Relaxed point defects in InCdNaBr2I2 (Pnma)

Each is one defect in a periodic cell, named by the atoms that it adds and removes. Nearby atoms may have rearranged, and its site needn't be the most stable one. Unless it was free, the lattice is the bulk crystal's, which may come from another functional.

Cd in place of one Br atom (Br23Cd13I24In12Na12, charge +1), relaxed in r2SCAN:
84
Lattice="0 -12.8089 0 -13.2577 0 0 0 0 -16.5703" pbc="T T T"
I -4.868 -11.745 -16.185
I -4.854 -7.466 -16.18
I -4.857 -3.221 -16.178
Br -0.935 -11.746 -15.185
Br -0.934 -7.509 -15.166
Br -0.935 -3.171 -15.166
Na -12.088 -9.629 -15.098
Na -12.123 -5.338 -15.055
Na -12.088 -1.054 -15.102
Cd -7.706 -11.746 -14.897
Cd -7.684 -7.479 -14.905
Cd -7.687 -3.207 -14.907
Br -10.271 -7.505 -13.885
Br -10.273 -3.177 -13.885
Br -10.269 -11.748 -13.823
In -2.814 -9.605 -13.781
In -2.814 -1.075 -13.783
In -2.812 -5.34 -13.694
I -6.751 -5.341 -13.077
I -6.764 -1.068 -13.053
I -6.757 -9.623 -13.049
I -0.134 -9.641 -11.761
I -0.042 -5.341 -11.792
I -0.136 -1.039 -11.758
In -9.693 -9.382 -11.416
In -9.695 -1.289 -11.422
Br -3.557 -7.396 -11.008
In -9.365 -5.335 -11.001
Br -3.558 -3.287 -11.007
Br -3.757 -11.744 -10.867
Cd -8.009 -11.743 -10.059
Cd -1.022 -7.455 -9.951
Cd -1.024 -3.228 -9.952
Cd -1.174 -11.745 -9.929
Na -5.436 -5.34 -9.813
Na -5.175 -9.396 -9.738
Br -7.526 -7.505 -9.711
Br -7.526 -3.177 -9.709
Na -5.173 -1.282 -9.738
I -11.463 -7.494 -8.652
I -11.467 -3.184 -8.658
I -11.485 -11.743 -8.625
I -1.767 -9.595 -7.944
I -1.712 -5.341 -7.933
I -1.769 -1.087 -7.942
Br -5.765 -9.689 -6.917
Br -5.671 -5.341 -6.865
Br -5.77 -0.99 -6.92
Na -7.813 -7.473 -6.778
Na -7.815 -3.206 -6.775
Cd -12.138 -9.615 -6.613
Cd -12.151 -5.339 -6.629
Cd -12.141 -1.063 -6.617
Na -7.813 -11.744 -6.298
Br -9.619 -9.564 -5.562
Br -9.609 -5.337 -5.643
Br -9.622 -1.115 -5.565
In -3.801 -11.748 -5.456
In -3.824 -7.484 -5.399
In -3.821 -3.2 -5.39
I -13.147 -11.743 -4.835
I -13.14 -7.477 -4.834
I -13.141 -3.2 -4.835
I -6.523 -3.198 -3.454
I -6.478 -11.743 -3.392
I -6.518 -7.486 -3.448
In -10.439 -3.221 -2.861
In -10.47 -11.742 -2.795
In -10.443 -7.457 -2.85
Br -2.986 -9.605 -2.668
Br -3.018 -5.341 -2.716
Br -2.987 -1.078 -2.669
Cd -5.543 -5.342 -1.659
Na -1.188 -11.744 -1.56
Cd -5.501 -9.586 -1.615
Na -1.188 -7.473 -1.551
Na -1.188 -3.204 -1.553
Cd -5.503 -1.1 -1.614
Br -12.322 -9.612 -1.439
Br -12.354 -5.339 -1.408
Br -12.322 -1.067 -1.442
I -8.377 -9.617 -0.315
I -8.391 -5.339 -0.322
I -8.38 -1.064 -0.316

Cd in place of one Br atom (Br23Cd13I24In12Na12, charge +3), relaxed in r2SCAN:
84
Lattice="0 -12.8089 0 -13.2577 0 0 0 0 -16.5703" pbc="T T T"
I -4.848 -11.744 -16.203
I -4.799 -7.451 -16.193
I -4.831 -3.215 -16.187
Br -0.97 -11.763 -15.255
Na -12.145 -9.656 -15.21
Na -12.142 -1.048 -15.162
Cd -7.648 -11.733 -15.073
Br -0.887 -7.549 -15.127
Na -12.242 -5.337 -15.09
Br -0.909 -3.149 -15.135
Cd -7.524 -7.411 -14.875
Cd -7.57 -3.215 -14.866
Br -10.34 -11.729 -14.153
In -2.759 -9.651 -13.817
In -2.787 -1.055 -13.799
In -2.812 -5.342 -13.674
Br -10 -7.603 -13.429
Br -10.068 -3.033 -13.444
I -6.576 -9.672 -13.084
I -6.667 -0.948 -13.074
I -6.646 -5.303 -12.967
I -13.223 -5.356 -11.786
I -13.235 -9.774 -11.737
I -0.069 -0.99 -11.722
In -9.024 -9.306 -11.385
In -9.193 -1.24 -11.39
Cd -10.681 -11.586 -11.332
Br -3.41 -7.473 -11.067
In -9.566 -5.288 -11.064
Br -3.482 -3.27 -11.042
Br -3.806 -11.756 -10.905
Cd -1.296 -11.79 -9.897
Cd -0.903 -7.462 -9.91
Na -5.215 -5.387 -9.914
Cd -0.961 -3.246 -9.921
Br -7.522 -7.704 -9.796
Br -7.63 -2.877 -9.825
Na -4.955 -1.281 -9.577
Na -4.86 -9.42 -9.514
I -11.416 -7.537 -8.645
I -11.456 -3.161 -8.639
I -11.374 -11.761 -8.446
I -1.756 -9.615 -7.975
I -1.702 -5.364 -7.943
I -1.786 -1.11 -7.935
Br -5.784 -5.33 -7.077
Br -5.807 -1.009 -6.861
Br -5.79 -9.67 -6.834
Na -7.842 -3.199 -6.719
Na -7.822 -7.475 -6.646
Cd -12.157 -5.352 -6.625
Cd -12.1 -9.562 -6.491
Cd -12.14 -1.161 -6.473
Na -7.838 -11.745 -6.279
Br -9.639 -5.339 -5.635
Br -9.6 -9.553 -5.455
Br -9.62 -1.14 -5.463
In -3.798 -11.763 -5.375
In -3.825 -7.465 -5.356
In -3.86 -3.237 -5.407
I -13.157 -11.754 -4.834
I -13.185 -7.458 -4.821
I -13.203 -3.267 -4.802
I -6.53 -11.746 -3.37
I -6.56 -7.439 -3.422
I -6.567 -3.243 -3.435
In -10.452 -11.76 -2.779
In -10.466 -7.428 -2.823
In -10.454 -3.265 -2.843
Br -3.013 -9.584 -2.734
Br -2.986 -5.343 -2.728
Br -3.017 -1.105 -2.729
Cd -5.513 -9.574 -1.656
Cd -5.487 -5.33 -1.675
Cd -5.52 -1.116 -1.663
Na -1.2 -11.76 -1.64
Na -1.196 -3.198 -1.555
Br -12.343 -9.609 -1.503
Na -1.202 -7.488 -1.549
Br -12.336 -1.088 -1.482
Br -12.399 -5.351 -1.391
I -8.382 -9.519 -0.281
I -8.398 -1.14 -0.29
I -8.506 -5.327 -0.134

Cd in place of one Br atom (Br23Cd13I24In12Na12, charge -1), relaxed in r2SCAN:
84
Lattice="0 -12.8089 0 -13.2577 0 0 0 0 -16.5703" pbc="T T T"
I -4.73 -11.748 -16.299
I -4.86 -7.475 -16.18
I -4.862 -3.207 -16.181
Cd -9.904 -11.751 -15.474
Na -12.259 -9.451 -15.164
Br -1.029 -7.427 -15.197
Br -1.027 -3.249 -15.2
Na -12.261 -1.221 -15.164
Br -0.879 -11.742 -15.121
Na -12.072 -5.338 -15.026
Cd -7.733 -7.575 -14.86
Cd -7.736 -3.1 -14.862
Br -10.342 -7.555 -14.014
Br -10.343 -3.118 -14.016
In -2.945 -1.041 -13.752
In -2.951 -9.639 -13.749
In -2.92 -5.338 -13.717
I -6.837 -9.641 -13.079
I -6.802 -5.337 -13.119
I -6.833 -1.03 -13.087
Cd -10.549 -11.732 -12.622
I -0.098 -9.596 -11.807
I -0.088 -5.343 -11.795
I -0.097 -1.077 -11.809
Br -3.614 -11.74 -10.975
In -9.32 -9.53 -11.03
Br -3.591 -7.482 -10.991
In -9.312 -5.339 -10.984
Br -3.589 -3.19 -10.989
In -9.317 -1.129 -11.033
Cd -1.057 -11.743 -9.965
Cd -1.045 -7.46 -9.967
Cd -1.043 -3.216 -9.968
Na -5.467 -9.58 -9.923
Na -5.464 -1.089 -9.928
Br -7.576 -11.739 -9.654
Na -5.269 -5.337 -9.735
Br -7.431 -7.344 -9.557
Br -7.432 -3.327 -9.567
I -11.464 -11.738 -8.668
I -11.465 -7.455 -8.636
I -11.468 -3.217 -8.64
I -1.684 -9.597 -7.958
I -1.725 -5.339 -7.962
I -1.689 -1.077 -7.951
Br -5.607 -9.62 -6.923
Br -5.609 -1.056 -6.929
Br -5.557 -5.337 -6.795
Na -7.739 -11.742 -6.716
Na -7.698 -7.46 -6.662
Na -7.699 -3.214 -6.667
Cd -12.087 -9.615 -6.631
Cd -12.087 -5.339 -6.626
Cd -12.088 -1.059 -6.635
Br -9.549 -9.604 -5.618
Br -9.534 -5.335 -5.625
Br -9.55 -1.072 -5.62
In -3.781 -11.742 -5.496
In -3.71 -7.488 -5.4
In -3.711 -3.19 -5.41
I -13.063 -11.742 -4.822
I -13.081 -7.467 -4.836
I -13.081 -3.214 -4.843
I -6.442 -11.74 -3.54
I -6.417 -7.469 -3.502
I -6.418 -3.212 -3.506
In -10.409 -11.744 -2.761
In -10.332 -7.449 -2.81
In -10.328 -3.229 -2.817
Br -2.953 -9.561 -2.721
Br -2.98 -5.34 -2.677
Br -2.948 -1.117 -2.726
Cd -5.488 -9.647 -1.632
Na -1.176 -7.437 -1.579
Cd -5.542 -5.34 -1.612
Na -1.178 -3.243 -1.583
Cd -5.484 -1.038 -1.641
Na -1.301 -11.742 -1.48
Br -12.344 -9.59 -1.472
Br -12.346 -1.086 -1.476
Br -12.293 -5.338 -1.39
I -8.287 -9.518 -0.508
I -8.287 -1.161 -0.514
I -8.344 -5.338 -0.34

Cd in place of one Br atom (Br23Cd13I24In12Na12, charge +2, atomic moments summing to 0.6 μB), relaxed in r2SCAN:
84
Lattice="0 -12.8089 0 -13.2577 0 0 0 0 -16.5703" pbc="T T T"
I -4.847 -11.745 -16.178
I -4.813 -7.458 -16.179
I -4.827 -3.212 -16.171
Br -0.954 -11.752 -15.218
Na -12.12 -9.582 -15.171
Na -12.117 -1.111 -15.17
Br -0.911 -7.514 -15.124
Br -0.918 -3.173 -15.128
Cd -7.65 -11.737 -15.005
Na -12.109 -5.338 -15.019
Cd -7.602 -7.454 -14.926
Cd -7.617 -3.202 -14.923
Br -10.366 -11.743 -14.307
In -2.802 -9.629 -13.813
Br -10.18 -7.484 -13.819
Br -10.197 -3.182 -13.83
In -2.802 -1.065 -13.805
In -2.787 -5.341 -13.669
I -6.775 -9.649 -13.047
I -6.694 -5.329 -13.049
I -6.8 -1.01 -13.046
I -13.224 -5.345 -11.772
I -0.05 -9.718 -11.727
I -0.059 -0.979 -11.721
Cd -10.684 -11.688 -11.448
In -9.326 -9.077 -11.341
In -9.389 -1.55 -11.337
In -9.426 -5.308 -11.132
Br -3.449 -7.421 -11.025
Br -3.459 -3.264 -11.02
Br -3.812 -11.749 -10.868
Cd -1.29 -11.758 -9.878
Cd -0.934 -7.449 -9.912
Na -5.31 -5.332 -9.854
Cd -0.939 -3.243 -9.912
Br -7.439 -7.554 -9.706
Br -7.452 -3.121 -9.709
Na -4.956 -9.381 -9.575
Na -4.993 -1.301 -9.589
I -11.419 -7.528 -8.623
I -11.42 -3.171 -8.618
I -11.406 -11.757 -8.402
I -1.759 -9.593 -7.93
I -1.679 -5.349 -7.931
I -1.761 -1.106 -7.926
Br -5.769 -9.692 -6.852
Br -5.657 -5.343 -6.931
Br -5.782 -0.992 -6.856
Na -7.774 -7.47 -6.701
Na -7.787 -3.223 -6.716
Cd -12.123 -5.349 -6.62
Cd -12.119 -9.587 -6.471
Cd -12.134 -1.111 -6.459
Na -7.831 -11.745 -6.241
Br -9.589 -5.348 -5.637
Br -9.597 -9.547 -5.457
Br -9.603 -1.144 -5.453
In -3.79 -11.753 -5.385
In -3.805 -7.473 -5.36
In -3.812 -3.213 -5.371
I -13.188 -11.742 -4.762
I -13.159 -7.455 -4.806
I -13.165 -3.252 -4.793
I -6.508 -7.463 -3.457
I -6.507 -3.212 -3.458
I -6.473 -11.741 -3.383
In -10.448 -11.752 -2.754
In -10.436 -7.428 -2.82
In -10.429 -3.262 -2.827
Br -2.983 -9.593 -2.671
Br -2.997 -5.342 -2.701
Br -2.983 -1.089 -2.668
Cd -5.523 -5.334 -1.659
Na -1.186 -11.746 -1.579
Cd -5.495 -9.568 -1.63
Cd -5.499 -1.109 -1.634
Br -12.326 -9.588 -1.466
Na -1.189 -7.47 -1.517
Na -1.195 -3.221 -1.517
Br -12.328 -1.104 -1.467
Br -12.364 -5.346 -1.351
I -8.338 -9.557 -0.364
I -8.342 -1.109 -0.369
I -8.367 -5.329 -0.305

Cd in place of one I atom (Br24Cd13I23In12Na12, charge +1), relaxed in r2SCAN:
84
Lattice="0 -12.8089 0 -13.2577 0 0 0 0 -16.5703" pbc="T T T"
I -4.88 -11.745 -16.189
I -4.877 -7.473 -16.187
I -4.877 -3.203 -16.188
Br -0.944 -11.744 -15.149
Na -12.055 -9.623 -15.058
Br -0.922 -7.485 -15.137
Br -0.924 -3.195 -15.137
Na -12.058 -1.054 -15.059
Na -12.064 -5.339 -15.018
Cd -7.739 -11.741 -14.917
Cd -7.733 -7.473 -14.908
Cd -7.732 -3.201 -14.909
Br -10.275 -11.744 -13.891
Br -10.274 -7.491 -13.876
Br -10.273 -3.184 -13.873
In -2.819 -9.58 -13.781
In -2.821 -1.101 -13.781
In -2.821 -5.341 -13.704
I -6.796 -9.618 -13.069
I -6.76 -5.337 -13.1
I -6.795 -1.061 -13.07
I -0.109 -9.659 -11.707
I -0.102 -5.337 -11.747
I -0.105 -1.021 -11.709
In -9.463 -9.569 -11.188
In -9.457 -5.34 -11.16
In -9.468 -1.105 -11.199
Br -3.859 -11.744 -10.979
Br -3.631 -7.498 -10.917
Br -3.626 -3.183 -10.918
Cd -1.368 -11.746 -10.079
Cd -1.093 -7.469 -9.946
Cd -1.089 -3.214 -9.946
Na -5.526 -9.577 -9.797
Na -5.44 -5.338 -9.814
Na -5.525 -1.101 -9.8
Br -7.597 -7.473 -9.718
Br -7.596 -3.205 -9.722
Br -7.747 -11.743 -9.565
Cd -11.114 -11.742 -8.754
I -11.484 -7.5 -8.651
I -11.484 -3.184 -8.655
I -1.651 -9.68 -7.944
I -1.712 -5.341 -7.914
I -1.644 -1.01 -7.945
Br -5.626 -9.589 -6.872
Br -5.689 -5.337 -6.879
Br -5.628 -1.086 -6.876
Na -7.805 -7.472 -6.77
Na -7.808 -3.204 -6.773
Na -7.653 -11.742 -6.632
Cd -12.157 -9.533 -6.578
Cd -12.143 -5.342 -6.626
Cd -12.156 -1.152 -6.581
Br -9.593 -9.655 -5.736
Br -9.592 -1.024 -5.738
Br -9.62 -5.339 -5.621
In -3.767 -11.742 -5.385
In -3.806 -7.451 -5.407
In -3.813 -3.224 -5.418
I -13.042 -11.748 -4.868
I -13.145 -7.456 -4.787
I -13.143 -3.226 -4.789
I -6.492 -7.473 -3.454
I -6.495 -3.202 -3.45
I -6.487 -11.743 -3.448
In -10.418 -11.743 -2.79
In -10.433 -7.465 -2.804
In -10.433 -3.213 -2.81
Br -2.972 -9.611 -2.656
Br -2.974 -1.066 -2.655
Br -2.976 -5.339 -2.636
Cd -5.509 -9.601 -1.642
Cd -5.519 -5.338 -1.644
Cd -5.509 -1.076 -1.643
Na -1.203 -11.744 -1.508
Na -1.194 -7.477 -1.505
Na -1.195 -3.198 -1.505
Br -12.318 -9.624 -1.424
Br -12.302 -5.338 -1.396
Br -12.318 -1.054 -1.424
I -8.383 -9.602 -0.359
I -8.383 -5.335 -0.357
I -8.38 -1.072 -0.359

Cd in place of one I atom (Br24Cd13I23In12Na12, charge +3), relaxed in r2SCAN:
84
Lattice="0 -12.8089 0 -13.2577 0 0 0 0 -16.5703" pbc="T T T"
I -4.94 -11.751 -16.15
I -4.874 -7.462 -16.161
I -4.869 -3.225 -16.167
Br -1.052 -11.75 -15.2
Na -12.232 -9.669 -15.103
Br -0.937 -7.491 -15.119
Na -12.227 -5.345 -15.077
Br -0.92 -3.183 -15.126
Na -12.213 -1.006 -15.111
Cd -7.713 -11.74 -14.994
Cd -7.578 -3.251 -14.853
Cd -7.583 -7.448 -14.827
Br -10.327 -11.739 -13.994
In -2.88 -9.591 -13.756
In -2.849 -1.097 -13.754
In -2.866 -5.337 -13.675
Br -10.164 -7.547 -13.386
Br -10.143 -3.11 -13.424
I -6.791 -9.651 -12.997
I -6.747 -1.046 -13.012
I -6.727 -5.338 -12.935
I -0.075 -9.685 -11.77
I -0.063 -5.327 -11.779
I -0.049 -0.991 -11.742
In -9.244 -1.589 -11.265
Cd -9.779 -11.729 -11.189
In -9.346 -9.039 -11.183
Br -3.814 -11.738 -11.051
In -9.716 -5.309 -11.052
Br -3.606 -7.52 -10.936
Br -3.594 -3.153 -10.927
Cd -1.349 -11.75 -10.126
Cd -1.047 -7.497 -9.997
Cd -1.039 -3.177 -9.969
Na -5.229 -5.331 -9.852
Na -5.373 -9.615 -9.685
Br -7.651 -7.543 -9.733
Br -7.642 -3.11 -9.734
Na -5.336 -1.052 -9.658
Br -7.452 -11.744 -9.499
I -11.443 -7.576 -8.724
I -11.449 -3.096 -8.67
I -1.592 -9.7 -7.983
I -1.66 -5.346 -7.968
I -1.612 -0.987 -7.965
Br -5.791 -5.334 -7.003
Br -5.658 -9.547 -6.779
Br -5.669 -1.129 -6.766
Cd -12.183 -5.327 -6.661
Na -7.731 -11.753 -6.605
Na -7.826 -7.478 -6.617
Na -7.837 -3.195 -6.609
Cd -12.214 -9.42 -6.456
Cd -12.229 -1.267 -6.419
Br -9.654 -9.658 -5.736
Br -9.694 -5.346 -5.655
Br -9.665 -1.033 -5.678
In -3.867 -7.415 -5.384
In -3.87 -3.249 -5.382
In -3.799 -11.737 -5.305
I -13.074 -11.739 -4.921
I -13.229 -7.387 -4.768
I -13.25 -3.308 -4.74
I -6.591 -11.745 -3.406
I -6.595 -7.429 -3.382
I -6.596 -3.256 -3.378
In -10.439 -11.743 -2.808
In -10.504 -7.463 -2.771
In -10.498 -3.234 -2.783
Br -3.066 -9.606 -2.659
Br -3.067 -1.081 -2.658
Br -2.966 -5.345 -2.615
Na -1.256 -11.746 -1.57
Cd -5.596 -9.601 -1.635
Cd -5.476 -5.346 -1.643
Cd -5.597 -1.083 -1.64
Br -12.377 -9.624 -1.454
Na -1.249 -7.508 -1.488
Na -1.244 -3.183 -1.492
Br -12.367 -1.054 -1.465
Br -12.375 -5.353 -1.395
I -8.464 -9.537 -0.255
I -8.458 -1.147 -0.251
I -8.591 -5.355 -0.077

Cd in place of one I atom (Br24Cd13I23In12Na12, charge -1), relaxed in r2SCAN:
84
Lattice="0 -12.8089 0 -13.2577 0 0 0 0 -16.5703" pbc="T T T"
I -4.933 -7.49 -16.301
I -4.886 -3.181 -16.289
I -4.816 -11.723 -15.732
Br -0.911 -7.435 -15.232
Br -0.906 -3.234 -15.23
Br -0.934 -11.737 -15.137
Na -12.011 -9.606 -15.053
Na -12.064 -5.33 -15.091
Na -12.024 -1.037 -15.042
Cd -7.81 -7.462 -14.904
Cd -7.78 -3.141 -14.944
Cd -7.693 -11.701 -14.78
In -2.782 -5.336 -13.889
Br -10.32 -3.225 -13.864
Br -10.344 -7.39 -13.794
Br -10.275 -11.735 -13.69
In -2.925 -9.576 -13.747
In -2.94 -1.081 -13.745
I -6.768 -5.318 -13.163
I -6.794 -9.511 -12.984
I -6.801 -1.125 -13.002
I -0.181 -5.336 -11.779
I -0.13 -9.604 -11.745
I -0.134 -1.07 -11.749
In -9.494 -5.322 -11.158
In -9.527 -9.585 -11.124
In -9.523 -1.086 -11.141
Br -3.669 -11.742 -11.005
Br -3.684 -7.485 -10.896
Br -3.679 -3.194 -10.904
Cd -1.136 -11.745 -9.963
Cd -1.132 -7.494 -9.952
Na -5.499 -5.337 -9.961
Cd -1.129 -3.185 -9.95
Na -5.489 -9.608 -9.778
Na -5.48 -1.071 -9.789
Br -7.582 -11.744 -9.746
Br -7.602 -7.446 -9.719
Br -7.59 -3.213 -9.715
I -11.476 -11.744 -8.684
I -11.499 -7.481 -8.7
I -11.495 -3.194 -8.7
I -1.765 -9.641 -7.911
I -1.727 -5.345 -7.931
I -1.761 -1.046 -7.906
Br -5.629 -5.349 -7.064
Na -7.905 -11.751 -6.89
Br -5.75 -9.64 -6.823
Na -7.801 -7.468 -6.833
Na -7.789 -3.221 -6.826
Br -5.735 -1.044 -6.828
Cd -12.146 -9.618 -6.654
Cd -12.117 -5.346 -6.678
Cd -12.136 -1.066 -6.656
Br -9.583 -9.603 -5.669
Br -9.582 -5.346 -5.665
Br -9.576 -1.081 -5.659
In -3.816 -7.496 -5.56
In -3.81 -3.214 -5.613
I -13.066 -3.227 -4.852
I -13.086 -11.751 -4.837
I -13.091 -7.47 -4.844
In -4.392 -11.755 -4.554
I -6.621 -7.237 -3.704
I -6.594 -3.435 -3.693
In -10.363 -7.527 -2.9
In -10.34 -3.166 -2.904
Br -2.529 -1.23 -2.91
In -10.461 -11.733 -2.775
Br -2.687 -9.507 -2.825
Br -2.987 -5.345 -2.698
Cd -5.187 -1.438 -2.151
Cd -5.432 -9.294 -2.094
Cd -6.175 -11.816 -1.945
Cd -5.529 -5.338 -1.672
Na -1.123 -7.418 -1.568
Na -1.07 -3.305 -1.564
Na -1.181 -11.75 -1.519
Br -12.231 -5.356 -1.482
Br -12.315 -9.652 -1.449
Br -12.263 -1.028 -1.431
I -8.413 -5.305 -0.383
I -8.552 -0.976 -0.203
I -8.639 -9.584 -0.14

Cd in place of one I atom (Br24Cd13I23In12Na12, charge -3), loosely relaxed in r2SCAN:
84
Lattice="0 -12.8089 0 -13.2577 0 0 0 0 -16.5703" pbc="T T T"
I -4.891 -11.744 -16.134
I -4.902 -7.48 -16.14
I -4.897 -3.192 -16.139
Br -1.035 -7.448 -15.282
Br -1.033 -3.227 -15.284
Br -0.955 -11.745 -15.222
Na -12.13 -9.563 -15.02
Na -12.178 -5.338 -15.043
Na -12.129 -1.114 -15.018
Cd -7.78 -11.743 -14.927
Cd -7.77 -7.472 -14.899
Cd -7.77 -3.202 -14.9
Br -10.33 -11.742 -13.981
Br -10.32 -7.46 -13.925
Br -10.322 -3.214 -13.922
In -2.924 -5.337 -13.769
In -2.839 -9.585 -13.74
In -2.833 -1.094 -13.743
I -6.836 -9.622 -13.061
I -6.786 -5.341 -13.091
I -6.837 -1.052 -13.055
I -0.14 -9.459 -12.005
I -0.14 -1.215 -12.002
I -0.22 -5.336 -11.889
Br -3.688 -7.408 -11.161
Br -3.712 -11.742 -11.09
In -9.784 -5.332 -11.11
Br -3.689 -3.259 -11.145
In -9.452 -1.05 -10.955
In -9.448 -9.621 -10.95
Cd -1.086 -11.741 -10.055
Cd -1.111 -7.548 -10.006
Na -5.514 -5.338 -9.962
Cd -1.11 -3.122 -9.999
Br -7.554 -7.567 -9.686
Br -7.556 -3.109 -9.686
Na -5.228 -9.575 -9.634
Na -5.234 -1.092 -9.633
Br -7.655 -11.743 -9.509
I -11.475 -7.326 -8.912
I -11.47 -3.347 -8.909
Cd -12.362 -11.737 -8.3
I -2.208 -9.334 -7.984
I -1.737 -5.337 -8.035
I -2.184 -1.329 -7.963
Br -5.642 -5.344 -7.019
Cd -11.74 -9.7 -6.666
Br -5.737 -9.598 -6.728
Na -7.742 -7.482 -6.724
Cd -12.131 -5.339 -6.73
Na -7.735 -3.21 -6.723
Br -5.729 -1.084 -6.733
Cd -11.681 -0.954 -6.679
Na -7.762 -11.742 -6.499
Br -9.538 -5.347 -5.766
In -3.658 -7.468 -5.595
In -3.652 -3.222 -5.615
In -3.433 -11.756 -5.371
Br -9.296 -9.52 -5.184
Br -9.271 -1.173 -5.181
I -13.039 -7.452 -4.884
I -13.02 -3.212 -4.899
I -0.126 -11.752 -4.498
I -6.412 -11.739 -3.406
I -6.457 -7.421 -3.431
I -6.451 -3.257 -3.432
In -10.588 -11.745 -2.954
In -10.383 -7.428 -2.893
In -10.391 -3.258 -2.885
Br -2.969 -9.582 -2.601
Br -2.889 -5.34 -2.551
Br -2.974 -1.098 -2.604
Na -1.121 -11.748 -1.553
Cd -5.518 -9.588 -1.639
Na -1.098 -7.456 -1.628
Cd -5.443 -5.337 -1.642
Na -1.099 -3.223 -1.631
Cd -5.521 -1.088 -1.641
Br -12.248 -9.509 -1.361
Br -12.298 -5.338 -1.377
Br -12.248 -1.176 -1.357
I -8.392 -9.596 -0.384
I -8.393 -1.077 -0.391
I -8.403 -5.342 -0.333

Cd in place of one I atom (Br24Cd13I23In12Na12, charge +2, atomic moments summing to 0.6 μB), relaxed in r2SCAN:
84
Lattice="0 -12.8089 0 -13.2577 0 0 0 0 -16.5703" pbc="T T T"
I -4.927 -11.752 -16.136
I -4.878 -7.486 -16.144
I -4.88 -3.199 -16.142
Br -1.015 -11.746 -15.165
Na -12.171 -9.607 -15.106
Br -0.953 -7.474 -15.107
Br -0.947 -3.202 -15.109
Na -12.168 -1.07 -15.105
Cd -7.725 -11.743 -14.953
Na -12.122 -5.336 -14.998
Cd -7.664 -7.464 -14.91
Cd -7.659 -3.213 -14.907
Br -10.361 -11.745 -14.076
In -2.867 -9.59 -13.751
Br -10.262 -7.472 -13.847
Br -10.249 -3.202 -13.828
In -2.861 -1.098 -13.752
In -2.842 -5.341 -13.655
I -6.867 -9.614 -13.016
I -6.775 -5.339 -13.021
I -6.86 -1.064 -13.021
I -0.063 -9.672 -11.734
I -0.05 -5.333 -11.747
I -0.059 -1 -11.728
Cd -10.014 -11.729 -11.166
In -9.449 -8.914 -11.21
In -9.483 -5.338 -11.197
In -9.422 -1.741 -11.21
Br -3.829 -11.744 -11.016
Br -3.598 -7.513 -10.917
Br -3.599 -3.163 -10.911
Cd -1.358 -11.741 -10.114
Cd -1.053 -7.48 -9.957
Cd -1.053 -3.191 -9.951
Na -5.288 -5.34 -9.765
Na -5.456 -9.618 -9.709
Na -5.449 -1.064 -9.702
Br -7.526 -7.445 -9.643
Br -7.532 -3.239 -9.647
Br -7.55 -11.753 -9.541
I -11.45 -7.528 -8.602
I -11.447 -3.137 -8.603
I -1.576 -9.692 -7.962
I -1.582 -0.985 -7.956
I -1.688 -5.338 -7.938
Br -5.716 -5.339 -6.859
Br -5.647 -9.577 -6.795
Br -5.649 -1.104 -6.791
Na -7.726 -11.746 -6.655
Na -7.816 -7.472 -6.654
Cd -12.179 -5.334 -6.605
Na -7.817 -3.205 -6.647
Cd -12.208 -9.388 -6.403
Cd -12.212 -1.285 -6.397
Br -9.643 -9.64 -5.688
Br -9.646 -1.043 -5.67
Br -9.677 -5.339 -5.572
In -3.847 -7.443 -5.356
In -3.848 -3.233 -5.359
In -3.804 -11.738 -5.323
I -13.048 -11.739 -4.922
I -13.244 -7.387 -4.695
I -13.247 -3.289 -4.694
I -6.538 -11.743 -3.426
I -6.532 -7.466 -3.42
I -6.535 -3.218 -3.422
In -10.43 -11.745 -2.782
In -10.476 -7.453 -2.753
In -10.47 -3.233 -2.764
Br -3.035 -9.617 -2.608
Br -3.01 -5.345 -2.564
Br -3.031 -1.068 -2.612
Cd -5.572 -9.609 -1.621
Cd -5.553 -5.343 -1.604
Cd -5.571 -1.078 -1.626
Na -1.244 -11.744 -1.517
Na -1.25 -7.481 -1.455
Na -1.246 -3.202 -1.457
Br -12.372 -9.621 -1.443
Br -12.369 -1.057 -1.445
Br -12.333 -5.343 -1.335
I -8.416 -9.579 -0.34
I -8.406 -5.333 -0.3
I -8.418 -1.109 -0.335
